Relaxed point defects in GaTaSr2O6 (I4/m)

Each is one defect in a periodic cell, named by the atoms that it adds and removes. Nearby atoms may have rearranged, and its site needn't be the most stable one. Unless it was free, the lattice is the bulk crystal's, which may come from another functional.

One O vacancy (Ga8O47Sr16Ta8), relaxed in r2SCAN:
79
Lattice="-11.1229 0 0 0 -11.1229 0 5.5614 5.5614 7.9269" pbc="T T T"
Ga -10.785 -10.725 0
O -7.192 -9.955 0
O -1.536 -9.849 0
O -4.357 -9.582 0
Ta -8.318 -8.355 0
Ta -2.791 -8.346 0
O -6.844 -7.158 0
O -1.286 -7.073 0
O -9.666 -6.929 0
O -4.062 -6.82 0
Ga -0.012 -5.562 0
Ga -5.546 -5.538 0
O -7.118 -4.367 0
O -1.538 -4.326 0
O -9.861 -4.066 0
O -4.326 -4.031 0
Ta -8.331 -2.785 0
Ta -2.753 -2.755 0
O -6.776 -1.584 0
O -1.275 -1.554 0
O -9.572 -1.273 0
O -4.032 -1.239 0
Ga -5.567 -0.016 0
Sr -0.001 -2.719 1.927
Sr -2.714 -0.013 1.942
O -8.437 -8.44 1.957
Sr -5.527 -8.34 2.009
O -2.795 -8.348 1.981
Sr -0.046 -8.281 2.038
O -5.584 -5.598 1.966
O 0.014 -5.564 1.984
Sr -8.351 -5.543 1.992
Sr -2.781 -5.55 1.955
O -8.336 -2.793 1.982
Sr -5.533 -2.786 1.973
O -2.781 -2.781 1.985
Sr -8.314 -0.039 2.044
O -5.586 -0.008 1.983
O 0.004 0.011 2.012
O -7.108 -6.821 3.925
O -1.529 -6.813 3.934
O -4.024 -4.332 3.907
O -6.806 -4.028 3.948
O -4.013 1.234 3.946
O -4.317 -7.108 3.972
O 1.241 -7.105 3.96
Ta -5.56 -5.562 3.955
Ta 0.013 -5.549 3.966
O 1.549 -4.327 3.981
O -1.243 -4.024 3.971
Ga -8.341 -2.785 3.963
Ga -2.787 -2.79 3.955
O -4.32 -1.544 3.967
O 1.244 -1.547 3.955
O -7.09 -1.251 3.993
O -1.546 -1.26 4.002
Ta -5.549 0.013 3.961
Ta 0.002 -0.001 3.972
O 1.538 1.229 4.02
O -6.804 1.537 3.955
O -1.245 1.534 3.979
Ga -2.78 2.776 3.964
Ga 2.775 2.771 3.972
O -5.558 -5.551 5.915
Sr -2.752 -5.6 5.883
O -0.024 -5.57 5.944
Sr 0.034 -2.778 5.918
O 2.766 -2.787 5.946
Sr -5.607 -2.72 5.889
O -5.547 -0.002 5.943
Sr -2.79 0.018 5.935
O -2.774 2.769 5.944
O 2.78 2.781 5.942
Sr 2.847 -5.574 5.985
O -2.875 -2.879 5.97
O -0.022 -0.037 5.961
Sr 2.781 0.012 5.972
Sr -5.562 2.842 6
Sr 0.028 2.775 5.954
